Relaxed point defects in BaSr2Sc2O5Cu2Se2 (I4/mmm)

Each is one defect in a periodic cell, named by the atoms that it adds and removes. Nearby atoms may have rearranged, and its site needn't be the most stable one. Unless it was free, the lattice is the bulk crystal's, which may come from another functional.

Ba in place of one Se atom (Ba10Cu18O45Sc18Se17Sr18, charge +1, atomic moments summing to 0.6 μB), loosely relaxed in r2SCAN:
126
Lattice="12.3779 0 0 0 12.3779 0 6.1889 6.1889 13.3715" pbc="T T T"
O 12.354 4.092 0.028
Ba 10.3 6.188 0.044
O 12.355 8.286 0.027
O 0.083 12.38 0.014
O 4.006 12.376 0.023
Sc 8.231 4.135 1.982
Sc 12.355 4.127 2.019
Sc 4.158 4.17 1.963
Sc 4.158 8.212 1.964
Sc 8.231 8.245 1.982
Sc 12.356 8.251 2.018
Sc 4.089 12.379 2.022
Sc 8.217 12.38 1.967
Sc 12.389 12.38 1.983
O 4.108 2.088 2.21
O 8.211 2.062 2.232
O 2.065 4.186 2.236
O 2.065 8.197 2.237
O 4.106 10.294 2.214
O 8.212 10.32 2.231
O 6.149 12.377 2.201
O 10.32 12.379 2.244
O 6.189 4.141 2.29
O 10.299 4.136 2.261
O 4.14 6.191 2.312
O 8.254 6.19 2.264
O 12.35 6.19 2.31
O 6.189 8.241 2.287
O 10.299 8.245 2.256
O 12.397 2.052 2.387
O 12.399 10.329 2.382
O 2.005 12.379 2.623
Sr 6.192 2.081 3.743
Sr 10.233 2.071 3.682
Sr 2.162 2.272 3.668
Sr 2.16 10.111 3.675
Sr 6.192 10.301 3.746
Sr 10.237 10.31 3.677
Sr 2.047 6.192 3.776
Sr 6.207 6.192 3.778
Sr 10.303 6.193 3.789
Se 4.213 12.396 5.012
Se 8.228 4.12 5.245
Se 4.153 4.166 5.212
Se 4.157 8.217 5.211
Se 8.229 8.264 5.245
Se 12.379 4.099 5.327
Se 12.38 8.279 5.33
Se 8.055 12.379 5.255
Ba 13.306 12.384 5.695
Cu 10.302 12.388 6.176
Cu 11.396 10.237 6.408
Cu 11.404 14.527 6.404
Cu 8.582 10.363 6.62
Cu 8.508 14.399 6.643
Cu 6.199 4.145 6.704
Cu 14.51 4.123 6.686
Cu 10.182 4.281 6.727
Cu 4.12 6.191 6.699
Cu 8.225 6.194 6.681
Cu 12.286 6.185 6.665
Cu 10.19 8.084 6.725
Cu 6.214 8.231 6.713
Cu 14.508 8.229 6.687
Cu 5.946 12.384 6.748
Cu 4.263 14.634 6.742
Cu 4.288 10.076 6.774
Cu 3.387 12.336 7.182
Se 6.175 6.187 8.138
Se 14.434 6.18 8.122
Se 6.269 10.322 8.142
Se 14.512 10.371 8.064
Se 6.249 14.445 8.144
Se 14.515 14.365 8.066
Se 10.298 6.185 8.216
Se 10.208 10.221 8.412
Se 10.193 14.53 8.397
Sr 8.226 8.235 9.614
Sr 12.369 8.248 9.574
Sr 16.506 8.257 9.601
Sr 8.237 12.375 9.608
Sr 12.34 12.375 9.564
Sr 8.222 16.521 9.616
Sr 12.368 16.501 9.574
Sr 16.503 16.495 9.599
Sr 16.569 12.379 9.806
O 12.381 10.313 11.047
O 12.38 14.437 11.044
O 8.238 6.19 11.075
O 12.365 6.188 11.097
O 16.504 6.19 11.117
O 6.176 8.247 11.106
O 14.435 8.251 11.052
O 16.502 10.298 11.145
O 10.305 12.376 11.097
O 14.428 12.375 11.101
O 16.502 14.456 11.147
O 6.175 16.509 11.106
O 14.434 16.501 11.052
O 10.311 8.24 11.171
O 8.236 10.296 11.168
O 6.214 12.379 11.173
O 8.235 14.457 11.166
O 10.311 16.512 11.168
Sc 14.43 6.187 11.33
Sc 10.314 10.314 11.335
Sc 14.427 10.312 11.347
Sc 10.313 14.438 11.334
Sc 14.427 14.441 11.345
Sc 6.187 6.189 11.369
Sc 10.299 6.186 11.374
Sc 6.187 10.302 11.396
Sc 6.187 14.456 11.395
O 14.435 6.188 13.341
Ba 8.282 8.301 13.311
Ba 16.47 8.259 13.323
Ba 12.385 12.375 13.303
Ba 8.281 16.456 13.305
Ba 12.35 16.514 13.348
Ba 16.47 16.5 13.315
Ba 12.35 8.241 13.352
O 14.412 10.305 13.356
O 10.351 10.358 13.353
Ba 8.247 12.378 13.352
O 10.35 14.399 13.352
O 14.412 14.45 13.355

Ba in place of one Se atom (Ba10Cu18O45Sc18Se17Sr18, charge -1, atomic moments summing to 0.6 μB), loosely relaxed in r2SCAN:
126
Lattice="12.3779 0 0 0 12.3779 0 6.1889 6.1889 13.3715" pbc="T T T"
O 0.041 4.052 0.009
O 4.123 4.091 0.007
O 8.26 4.127 0.001
O 4.08 12.371 0.02
Sc 12.392 12.364 1.813
Sc 8.185 8.153 1.914
Sc 4.126 4.091 2.016
Sc 8.232 4.111 1.987
Sc 12.404 4.094 2.016
Sc 4.159 8.19 1.972
Sc 12.384 8.22 1.966
Sc 8.253 12.346 1.989
Sc 4.124 12.366 2.033
O 8.247 2.032 2.244
O 10.281 8.149 2.158
O 2.075 8.206 2.21
O 8.165 10.245 2.184
O 4.169 10.278 2.244
O 12.354 10.296 2.206
O 10.333 12.312 2.247
O 4.119 2.03 2.297
O 2.064 4.089 2.326
O 6.185 4.084 2.289
O 10.318 4.126 2.263
O 4.126 6.148 2.26
O 8.219 6.144 2.29
O 12.389 6.161 2.258
O 6.18 8.185 2.294
O 6.191 12.354 2.27
O 12.374 1.989 2.417
O 2.017 12.329 2.438
Sr 10.047 10.03 3.582
Sr 10.245 2.155 3.706
Sr 2.225 10.181 3.681
Sr 6.204 2.014 3.797
Sr 2.075 6.196 3.786
Sr 6.164 6.151 3.808
Sr 10.305 6.177 3.759
Sr 6.18 10.273 3.812
Sr 2.121 2.077 3.9
Ba 12.097 11.961 4.62
Se 4.131 4.123 5.249
Se 8.214 4.07 5.242
Se 4.098 8.212 5.245
Se 12.341 8.481 5.162
Se 8.535 12.301 5.226
Se 12.369 4.425 5.315
Se 8.224 8.169 5.27
Se 4.407 12.37 5.308
Cu 11.837 14.748 6.295
Cu 14.869 11.459 6.39
Cu 14.379 8.482 6.621
Cu 6.131 4.052 6.72
Cu 10.181 4.18 6.742
Cu 14.447 4.155 6.736
Cu 8.319 6.099 6.699
Cu 4.147 6.191 6.686
Cu 12.451 6.564 6.668
Cu 6.092 8.231 6.699
Cu 10.341 8.288 6.66
Cu 8.317 10.255 6.695
Cu 6.478 12.253 6.658
Cu 8.312 14.306 6.694
Cu 4.22 14.436 6.727
Cu 13.304 13.073 6.899
Cu 12.656 10.694 7.144
Cu 10.839 12.65 7.121
Se 6.231 6.146 8.113
Se 10.362 6.242 8.127
Se 14.455 6.238 8.128
Se 6.271 10.258 8.123
Se 10.364 10.283 8.193
Se 6.271 14.402 8.156
Se 14.587 14.546 8.213
Se 10.159 14.6 8.364
Se 14.605 10.11 8.463
Sr 16.545 12.33 9.51
Sr 12.405 8.243 9.627
Sr 16.567 8.204 9.56
Sr 8.292 8.253 9.553
Sr 8.285 12.338 9.586
Sr 8.234 16.514 9.603
Sr 12.405 16.505 9.551
Sr 16.53 16.49 9.563
Sr 12.426 12.358 9.682
O 6.227 8.233 11.043
O 8.277 6.183 11.05
O 12.387 6.161 11.099
O 16.524 6.168 11.075
O 10.33 8.232 11.128
O 8.282 10.287 11.135
O 6.21 12.342 11.072
O 10.332 12.357 11.116
O 14.491 12.353 11.084
O 12.396 14.442 11.061
O 16.532 14.423 11.096
O 6.203 16.481 11.094
O 14.471 16.488 11.105
O 14.462 8.208 11.222
O 12.395 10.293 11.171
O 16.549 10.269 11.17
O 8.259 14.426 11.177
O 10.317 16.505 11.154
Sc 6.217 6.181 11.268
Sc 6.219 10.285 11.342
Sc 14.476 10.282 11.331
Sc 6.204 14.401 11.33
Sc 10.331 14.435 11.319
Sc 14.464 14.418 11.289
Sc 10.325 6.174 11.367
Sc 14.453 6.161 11.354
Sc 10.334 10.292 11.355
O 6.252 6.222 13.261
Ba 8.306 8.27 13.316
Ba 16.471 8.259 13.29
Ba 12.366 12.314 13.322
Ba 16.516 12.336 13.299
Ba 8.273 12.357 13.345
O 6.187 14.404 13.345
O 10.361 14.404 13.35
O 14.403 14.375 13.311
Ba 8.286 16.427 13.294
Ba 16.498 16.449 13.261
Ba 12.379 16.483 13.334
Ba 12.401 8.235 13.364
O 14.458 18.517 13.369

Ba in place of one Se atom (Ba10Cu18O45Sc18Se17Sr18, charge -3, atomic moments summing to 0.5 μB), loosely relaxed in r2SCAN:
126
Lattice="12.3779 0 0 0 12.3779 0 6.1889 6.1889 13.3715" pbc="T T T"
Ba 6.187 2.074 0
O 4.125 4.142 0.012
O 8.217 4.129 0.033
O 4.129 8.232 0.004
O 8.191 8.241 0.001
O 4.084 12.38 0.009
O 8.247 12.378 0.013
Sc 12.34 12.386 1.797
Sc 4.11 4.146 2.008
Sc 12.342 4.149 1.99
Sc 8.193 4.15 2.004
Sc 4.11 8.228 1.996
Sc 8.158 8.204 1.964
Sc 12.334 8.233 1.954
Sc 4.106 12.385 2.015
Sc 8.236 12.386 2.011
O 2.028 4.177 2.247
O 10.272 4.177 2.24
O 12.34 6.192 2.233
O 2.027 8.201 2.218
O 10.245 8.19 2.161
O 8.152 10.29 2.216
O 12.31 10.32 2.153
O 10.302 12.347 2.236
O 12.297 2.045 2.301
O 4.107 2.071 2.267
O 8.213 2.075 2.276
O 6.15 4.13 2.309
O 4.102 6.189 2.319
O 8.172 6.185 2.316
O 6.137 8.231 2.308
O 4.12 10.311 2.256
O 1.991 12.376 2.315
O 6.165 12.388 2.256
Sr 10.076 10.086 3.614
Sr 2.054 10.219 3.616
Sr 2.025 2.153 3.657
Sr 6.172 2.061 3.827
Sr 10.208 2.254 3.752
Sr 2.006 6.208 3.814
Sr 6.132 6.185 3.828
Sr 10.276 6.209 3.774
Sr 6.16 10.321 3.825
Ba 12.011 12.169 4.676
Se 12.211 8.377 5.129
Se 12.265 4.284 5.23
Se 8.541 12.361 5.207
Se 4.104 4.144 5.28
Se 8.2 4.141 5.279
Se 4.103 8.241 5.282
Se 8.175 8.234 5.266
Se 4.6 12.384 5.413
Cu 14.637 12.383 5.867
Cu 3.195 10.27 6.318
Cu 3.286 14.465 6.329
Cu 12.345 6.36 6.608
Cu 13.097 13.99 6.625
Cu 10.286 4.05 6.723
Cu 14.168 4.045 6.722
Cu 6.132 4.063 6.726
Cu 4.154 6.192 6.698
Cu 8.323 6.192 6.702
Cu 10.256 8.235 6.692
Cu 6.121 8.269 6.748
Cu 14.099 8.34 6.692
Cu 8.309 10.352 6.717
Cu 6.615 12.378 6.73
Cu 8.309 14.413 6.721
Cu 13.159 10.876 6.893
Cu 11.194 12.419 7.298
Se 6.228 6.175 8.131
Se 14.43 6.21 8.081
Se 10.329 6.182 8.151
Se 6.252 10.297 8.166
Se 6.256 14.445 8.177
Se 10.259 10.238 8.25
Se 10.243 14.49 8.284
Se 14.506 14.559 8.53
Se 14.553 10.173 8.635
Sr 16.529 12.376 9.501
Sr 16.539 8.231 9.571
Sr 8.267 8.272 9.567
Sr 12.371 8.265 9.612
Sr 8.296 12.364 9.572
Sr 8.262 16.476 9.571
Sr 12.372 16.497 9.591
Sr 16.522 16.507 9.558
Sr 12.502 12.37 9.693
O 8.262 6.185 11.063
O 12.372 6.188 11.088
O 16.501 6.184 11.051
O 6.21 8.251 11.059
O 6.191 12.368 11.055
O 10.335 12.373 11.12
O 6.203 16.5 11.076
O 10.307 16.51 11.143
Sc 6.197 6.19 11.246
O 10.304 8.244 11.157
O 14.451 8.223 11.245
O 8.262 10.31 11.197
O 12.38 10.297 11.193
O 16.532 10.288 11.207
O 14.49 12.378 11.232
O 8.259 14.439 11.194
O 12.378 14.459 11.162
O 16.523 14.458 11.162
O 14.45 16.527 11.206
Sc 6.198 10.316 11.337
Sc 10.323 10.318 11.35
Sc 6.197 14.425 11.311
Sc 10.323 14.435 11.34
Sc 14.451 14.455 11.342
Sc 10.312 6.186 11.361
Sc 14.435 6.188 11.375
Sc 14.462 10.296 11.366
O 6.195 6.223 13.236
Ba 8.271 8.291 13.289
Ba 16.461 8.289 13.316
Ba 12.367 12.364 13.318
Ba 16.479 12.376 13.304
O 6.176 14.422 13.333
Ba 8.252 16.46 13.283
Ba 16.474 16.469 13.282
O 6.187 10.292 13.367
Ba 8.239 12.377 13.355
Ba 12.37 16.501 13.36

Ba in place of one Se atom (Ba10Cu18O45Sc18Se17Sr18, charge -5, atomic moments summing to 0.4 μB), loosely relaxed in r2SCAN:
126
Lattice="12.3779 0 0 0 12.3779 0 6.1889 6.1889 13.3715" pbc="T T T"
O 8.191 4.318 0.01
Ba 2.029 6.215 -0.001
O 4.063 8.32 0.022
O 4.107 4.22 0.081
Sc 8.229 12.435 1.936
Sc 12.319 12.435 1.932
O 8.224 2.199 1.961
Sc 4.125 4.235 2.05
Sc 8.198 4.267 1.974
Sc 12.327 4.262 1.969
Sc 4.105 8.326 2.023
Sc 8.24 8.315 1.971
Sc 12.319 8.304 1.982
Sc 4.148 12.4 1.962
O 10.298 12.469 1.967
O 12.311 2.172 2.108
O 2.055 12.444 2.111
O 6.174 12.443 2.099
O 4.153 2.127 2.205
O 2.03 4.293 2.214
O 10.27 4.297 2.218
O 2.024 8.312 2.237
O 8.248 10.359 2.174
O 12.32 10.371 2.173
O 6.166 4.253 2.309
O 4.114 6.289 2.323
O 8.214 6.299 2.326
O 12.344 6.282 2.288
O 6.173 8.321 2.274
O 10.281 8.314 2.295
O 4.137 10.375 2.31
Sr 2.036 2.179 3.395
Sr 10.2 2.238 3.477
Sr 1.994 10.429 3.574
Sr 6.214 2.158 3.72
Sr 2.033 6.288 3.814
Sr 6.19 6.31 3.827
Sr 10.268 6.29 3.809
Sr 6.293 10.377 3.768
Sr 10.3 10.447 3.769
Se 8.377 12.691 4.602
Se 8.257 4.213 5.229
Se 12.355 8.309 5.198
Se 12.355 4.313 5.255
Se 4.145 4.387 5.262
Se 4.105 8.47 5.279
Se 8.247 8.397 5.357
Se 4.836 12.314 5.367
Cu 2.643 13.06 5.681
Ba 12.02 13.63 5.978
Cu 12.896 10.548 6.118
Cu 14.55 3.035 6.169
Cu 3.127 10.64 6.182
Cu 4.442 14.579 6.44
Cu 6.25 4.021 6.624
Cu 10.262 4.158 6.713
Cu 8.181 6.277 6.651
Cu 12.355 6.365 6.731
Cu 4.049 6.477 6.685
Cu 10.378 8.405 6.723
Cu 14.357 8.366 6.741
Cu 10.698 11.019 6.735
Cu 6.135 8.262 6.761
Cu 9.052 12.766 6.88
Cu 8.285 10.455 7.033
Cu 6.685 12.305 6.95
Cu 14.02 12.058 7.477
Se 6.138 6.145 8.128
Se 10.256 6.225 8.139
Se 14.396 6.209 8.141
Se 6.141 14.446 8.192
Se 10.117 14.526 8.257
Se 6.12 10.149 8.372
Se 14.235 14.294 8.428
Se 14.441 10.063 8.601
Se 10.225 9.962 8.728
Sr 16.466 12.34 9.535
Sr 16.412 16.435 9.489
Sr 8.177 16.473 9.542
Sr 12.302 16.459 9.531
Sr 16.477 8.201 9.63
Sr 8.134 8.18 9.655
Sr 12.36 8.185 9.685
Sr 8.211 12.308 9.673
Sr 12.209 12.296 9.722
O 16.452 6.131 11.046
O 6.111 16.481 11.049
O 14.375 16.473 11.029
O 8.2 6.134 11.078
O 12.318 6.127 11.06
O 6.117 12.374 11.084
O 14.373 12.364 11.137
O 16.44 14.418 11.106
O 10.248 16.486 11.065
O 6.122 8.217 11.203
O 16.457 10.306 11.235
O 10.226 12.371 11.217
O 12.286 14.426 11.215
O 8.174 14.45 11.17
Sc 6.127 6.142 11.308
Sc 14.389 6.147 11.306
O 14.398 8.218 11.279
Sc 6.128 10.315 11.349
O 8.186 10.271 11.306
O 12.315 10.285 11.282
Sc 6.114 14.436 11.322
Sc 14.373 14.416 11.298
Sc 10.268 6.147 11.361
O 10.251 8.189 11.369
Sc 10.251 10.268 11.443
Sc 14.389 10.319 11.375
Sc 10.237 14.455 11.367
O 6.188 6.155 13.284
Ba 8.191 8.26 13.284
Ba 16.44 8.273 13.283
Ba 16.443 12.405 13.298
O 18.49 14.453 13.35
Ba 8.187 16.515 13.305
Ba 12.367 16.511 13.339
Ba 16.443 16.536 13.331
O 14.385 18.478 13.28
Ba 12.361 8.283 13.368
O 18.505 10.43 13.369
Ba 12.324 12.427 13.362
O 14.416 14.456 13.351
O 10.281 18.453 13.354

Ba in place of one Cu atom (Ba10Cu17O45Sc18Se18Sr18, charge +1), loosely relaxed in r2SCAN:
126
Lattice="12.3779 0 0 0 12.3779 0 6.1889 6.1889 13.3715" pbc="T T T"
O 0.004 0.049 0.009
O 8.253 0.008 0
O 0.004 4.081 0.01
O 8.253 4.126 0
Ba 6.196 6.186 -0.001
Ba 6.196 10.323 0.001
Sc 4.141 4.138 1.998
Sc 8.251 4.138 2
Sc 12.385 4.138 2.021
Sc 4.154 8.253 1.981
Sc 8.24 8.253 1.984
Sc 12.382 8.256 1.984
Sc 4.14 12.371 1.997
Sc 8.251 12.37 1.998
Sc 12.386 12.373 2.02
O 12.385 6.202 2.198
O 2.083 8.255 2.236
O 10.308 8.255 2.249
O 12.385 10.31 2.201
O 4.144 2.066 2.268
O 8.251 2.065 2.267
O 2.08 4.129 2.266
O 6.196 4.129 2.288
O 10.313 4.129 2.279
O 4.149 6.196 2.269
O 8.244 6.195 2.272
O 6.195 8.253 2.306
O 4.149 10.312 2.269
O 8.244 10.312 2.27
O 2.081 12.38 2.268
O 6.196 12.377 2.287
O 10.313 12.38 2.279
O 12.385 2.067 2.363
Sr 2.127 2.065 3.692
Sr 6.192 2.062 3.749
Sr 10.264 2.064 3.694
Sr 2.093 6.234 3.718
Sr 10.3 6.229 3.73
Sr 2.092 10.275 3.72
Sr 10.3 10.281 3.733
Sr 6.193 6.202 3.775
Sr 6.194 10.302 3.776
Se 12.397 4.45 5.096
Se 12.399 12.056 5.096
Se 4.156 4.11 5.218
Se 8.221 4.112 5.196
Se 12.383 8.262 5.193
Se 4.155 12.378 5.211
Se 8.215 12.374 5.197
Se 4.119 8.252 5.265
Se 8.268 8.253 5.261
Cu 14.599 4.443 6.599
Cu 14.608 12.04 6.611
Cu 8.096 14.419 6.641
Cu 6.188 4.092 6.67
Cu 10.039 4.355 6.71
Cu 4.156 6.196 6.684
Cu 8.211 6.2 6.682
Cu 12.382 6.324 6.729
Cu 6.19 8.225 6.685
Cu 10.346 8.229 6.677
Cu 14.409 8.228 6.68
Cu 12.38 10.192 6.732
Cu 4.164 10.309 6.697
Cu 8.218 10.282 6.708
Cu 10.026 12.176 6.726
Cu 6.185 12.382 6.692
Cu 4.229 14.414 6.659
Ba 12.383 14.445 6.689
Se 6.19 6.172 8.123
Se 6.191 10.316 8.128
Se 10.327 6.22 8.166
Se 14.442 6.226 8.182
Se 10.326 10.281 8.157
Se 14.44 10.261 8.181
Se 6.181 14.435 8.174
Se 9.997 14.442 8.256
Se 14.751 14.436 8.296
Sr 8.245 8.252 9.596
Sr 12.379 8.254 9.624
Sr 16.517 8.251 9.597
Sr 8.212 12.357 9.641
Sr 16.536 12.354 9.634
Sr 8.211 16.525 9.639
Sr 16.536 16.525 9.631
Sr 12.384 12.324 9.674
Sr 12.383 16.563 9.677
O 12.379 14.445 11.009
O 8.25 6.203 11.096
O 12.38 6.2 11.105
O 16.51 6.205 11.099
O 6.192 8.253 11.065
O 10.314 8.255 11.083
O 14.442 8.254 11.09
O 8.25 10.304 11.098
O 12.38 10.31 11.104
O 16.51 10.301 11.099
O 6.188 12.367 11.122
O 10.316 12.372 11.092
O 14.44 12.369 11.104
O 6.187 16.516 11.119
O 10.315 16.515 11.093
O 14.441 16.516 11.104
O 8.245 14.443 11.163
O 16.513 14.442 11.167
Sc 10.31 14.443 11.343
Sc 14.451 14.442 11.342
Sc 6.19 6.207 11.381
Sc 10.309 6.198 11.369
Sc 14.453 6.199 11.37
Sc 6.19 10.3 11.382
Sc 10.309 10.312 11.369
Sc 14.453 10.311 11.37
Sc 6.188 14.442 11.376
O 10.324 6.196 13.369
Ba 8.262 8.256 13.361
Ba 12.385 8.256 13.368
Ba 16.502 8.256 13.361
O 10.326 10.315 13.369
Ba 8.247 12.391 13.365
Ba 16.516 12.39 13.365
O 6.19 14.445 13.367
O 10.369 14.443 13.355
O 14.398 14.441 13.358
Ba 8.248 16.496 13.366
Ba 16.515 16.497 13.366

Ba in place of one Sc atom (Ba10Cu18O45Sc17Se18Sr18, charge -1), loosely relaxed in r2SCAN:
126
Lattice="12.3779 0 0 0 12.3779 0 6.1889 6.1889 13.3715" pbc="T T T"
Sc 4.137 4.135 1.972
Sc 8.242 4.135 1.97
Sc 12.378 4.159 2.003
Sc 4.137 8.241 1.972
Sc 8.243 8.241 1.97
Sc 12.377 8.21 2.001
Sc 4.16 12.376 2.003
Sc 8.215 12.376 2.001
Ba 12.372 12.367 2.03
O 4.184 2.093 2.234
O 8.192 2.094 2.23
O 2.096 4.183 2.23
O 10.283 4.183 2.227
O 2.096 8.186 2.232
O 10.283 8.187 2.234
O 4.185 10.281 2.233
O 8.192 10.281 2.233
O 6.19 4.15 2.291
O 4.155 6.188 2.288
O 8.221 6.188 2.291
O 6.19 8.221 2.292
O 6.188 12.377 2.343
O 12.381 6.185 2.352
O 12.379 2.337 2.672
O 12.38 10.027 2.679
O 2.339 12.375 2.676
O 10.031 12.376 2.685
Sr 6.189 2.077 3.771
Sr 2.079 6.183 3.774
Sr 6.187 6.185 3.77
Sr 10.301 6.183 3.767
Sr 10.253 10.25 3.849
Sr 6.188 10.3 3.768
Sr 2.125 2.124 3.852
Sr 10.254 2.125 3.85
Sr 2.127 10.25 3.852
Se 4.128 4.126 5.275
Se 8.251 4.128 5.274
Se 12.386 4.163 5.323
Se 4.129 8.25 5.274
Se 12.382 8.201 5.32
Se 8.251 8.25 5.277
Se 4.177 12.382 5.32
Se 8.21 12.38 5.323
Se 12.378 12.371 5.434
Cu 6.192 4.11 6.679
Cu 10.341 4.157 6.706
Cu 14.43 4.155 6.715
Cu 4.096 6.189 6.678
Cu 8.268 6.187 6.68
Cu 12.375 6.185 6.711
Cu 10.338 8.219 6.708
Cu 14.428 8.221 6.71
Cu 6.189 8.283 6.68
Cu 4.155 10.338 6.705
Cu 8.219 10.335 6.71
Cu 12.375 10.267 6.713
Cu 6.197 12.382 6.713
Cu 10.276 12.377 6.717
Cu 14.487 12.378 6.71
Cu 4.157 14.426 6.712
Cu 8.217 14.427 6.712
Cu 12.375 14.474 6.716
Se 6.183 6.193 8.078
Se 10.309 6.187 8.17
Se 14.439 6.191 8.173
Se 6.185 10.316 8.171
Se 10.293 10.293 8.161
Se 14.458 10.297 8.16
Se 6.189 14.449 8.175
Se 10.293 14.46 8.162
Se 14.46 14.457 8.161
Sr 8.264 8.266 9.529
Sr 16.485 8.268 9.528
Sr 12.376 12.376 9.522
Sr 8.263 16.489 9.53
Sr 16.486 16.488 9.527
Sr 12.375 8.248 9.578
Sr 8.247 12.378 9.579
Sr 16.503 12.378 9.575
Sr 12.375 16.506 9.577
O 8.275 6.188 10.97
O 16.473 6.189 10.959
O 6.185 8.282 10.956
O 12.374 10.318 11.03
O 10.315 12.377 11.035
O 14.435 12.377 11.033
O 12.375 14.439 11.033
O 6.184 16.478 10.979
Sc 6.185 6.193 11.132
O 12.375 6.188 11.082
O 10.306 8.257 11.1
O 14.441 8.258 11.101
O 8.257 10.309 11.1
O 16.494 10.311 11.104
O 6.184 12.376 11.074
O 8.256 14.449 11.102
O 16.495 14.447 11.102
O 10.303 16.497 11.103
O 14.444 16.497 11.102
Sc 10.309 6.19 11.324
Sc 14.442 6.19 11.321
Sc 6.188 10.311 11.32
Sc 10.326 10.327 11.314
Sc 14.423 10.328 11.311
Sc 6.187 14.441 11.323
Sc 10.326 14.426 11.311
Sc 14.423 14.426 11.311
O 6.173 6.228 13.034
Ba 8.274 8.277 13.237
Ba 16.478 8.272 13.237
Ba 8.28 16.468 13.245
Ba 16.473 16.472 13.24
O 10.241 6.186 13.341
O 14.511 6.185 13.338
O 6.188 10.249 13.338
O 10.348 10.344 13.328
O 14.405 10.347 13.326
O 10.342 14.415 13.327
O 14.409 14.411 13.326
O 6.186 14.502 13.338
Ba 12.377 8.26 13.365
Ba 8.262 12.377 13.36
Ba 12.377 12.379 13.364
Ba 16.49 12.376 13.366
Ba 12.377 16.492 13.367

Sr in place of one O atom (Ba9Cu18O44Sc18Se18Sr19, charge +2), loosely relaxed in r2SCAN:
126
Lattice="12.3779 0 0 0 12.3779 0 6.1889 6.1889 13.3715" pbc="T T T"
O 4.071 0.01 0.001
Ba 2.036 2.055 0
Ba 6.181 2.052 0.003
Ba 10.054 3.023 0.001
O 4.163 4.092 0
O 0.01 4.31 0
O 8.028 4.365 0
Ba 2.085 6.2 0.001
Ba 6.107 6.221 -0.001
O 4.165 8.245 -0.001
O 8.18 8.163 -0.001
Ba 2.105 10.268 0.003
Ba 6.171 10.318 -0.001
O 8.443 12.301 0.003
O 12.281 1.982 1.965
Sc 4.119 4.11 2.014
Sc 12.414 4.146 2.023
Sc 4.133 8.245 2.01
Sc 12.43 8.237 2.043
Sc 4.147 12.372 2.013
Sc 8.277 12.359 2.014
Sc 8.13 4.222 2.11
Sc 8.187 8.215 2.053
O 8.272 2.1 2.205
O 10.311 8.223 2.199
O 6.219 12.378 2.215
O 4.15 2.052 2.322
O 2.058 4.075 2.308
O 10.291 4.208 2.274
O 4.114 6.173 2.274
O 12.413 6.187 2.318
O 2.091 8.234 2.298
O 6.169 8.24 2.335
O 4.149 10.31 2.285
O 8.244 10.285 2.267
O 10.361 12.279 2.296
O 6.15 4.131 2.388
O 8.206 6.21 2.43
Sc 12.521 12.265 2.364
O 2.125 12.373 2.443
O 12.438 10.255 2.456
Sr 10.301 2.074 3.714
Sr 6.193 2.044 3.794
Sr 2.095 6.179 3.802
Sr 10.326 6.2 3.802
Sr 10.294 10.247 3.807
Sr 6.191 10.315 3.782
Sr 2.154 2.078 3.851
Sr 6.128 6.205 3.869
Sr 2.161 10.242 3.879
Se 12.401 4.094 5.167
Se 12.404 8.224 5.242
Se 8.257 12.37 5.193
Se 4.119 4.136 5.302
Se 8.256 4.105 5.253
Se 4.14 8.25 5.295
Se 8.257 8.26 5.259
Se 4.174 12.361 5.283
Se 12.398 12.389 5.257
Cu 10.392 4.113 6.621
Cu 8.273 6.185 6.649
Cu 10.295 12.356 6.635
Cu 6.192 4.059 6.687
Cu 14.394 4.162 6.701
Cu 4.107 6.205 6.734
Cu 12.435 6.167 6.65
Cu 10.346 8.217 6.676
Cu 14.446 8.202 6.726
Cu 6.206 8.311 6.699
Cu 12.378 10.25 6.694
Cu 4.192 10.333 6.739
Cu 8.19 10.347 6.662
Cu 6.24 12.356 6.715
Cu 14.462 12.379 6.721
Cu 4.152 14.419 6.694
Cu 8.227 14.386 6.656
Cu 12.382 14.486 6.675
Se 6.209 6.205 8.115
Se 10.366 6.156 8.076
Se 10.302 10.309 8.074
Se 14.444 10.301 8.123
Se 6.2 14.408 8.139
Se 10.317 14.419 8.071
Se 14.438 14.453 8.11
Se 14.448 6.184 8.181
Se 6.2 10.286 8.204
Sr 8.348 8.267 9.517
Sr 12.314 12.393 9.504
Sr 8.35 16.43 9.49
Sr 12.383 8.231 9.576
Sr 8.278 12.365 9.572
Sr 16.51 12.391 9.57
Sr 16.48 16.44 9.561
Sr 12.379 16.502 9.585
Sr 16.486 8.26 9.661
O 8.315 6.189 10.926
O 14.392 12.401 10.944
O 6.246 16.445 10.906
Sc 6.332 6.078 11.005
O 12.339 10.321 10.984
O 12.355 14.43 11.035
O 16.547 6.087 11.078
O 10.341 8.24 11.051
O 8.245 10.26 11.067
O 16.478 10.398 11.097
O 6.219 12.374 11.058
O 10.298 12.361 11.098
O 8.277 14.425 11.071
O 10.336 16.499 11.082
O 14.428 16.476 11.102
O 12.407 6.189 11.157
O 14.459 8.287 11.169
O 16.497 14.416 11.17
Sc 6.222 10.333 11.349
Sc 14.319 10.412 11.263
Sc 6.238 14.428 11.322
Sc 14.374 14.408 11.316
Sc 10.335 6.182 11.36
Sc 14.464 6.171 11.364
O 6.081 8.167 11.421
Sc 10.308 10.298 11.359
Sc 10.319 14.434 11.36
Sr 17.118 6.631 13.37
Ba 16.553 12.539 13.367
O 6.221 14.449 13.369
Ba 16.358 16.11 13.37
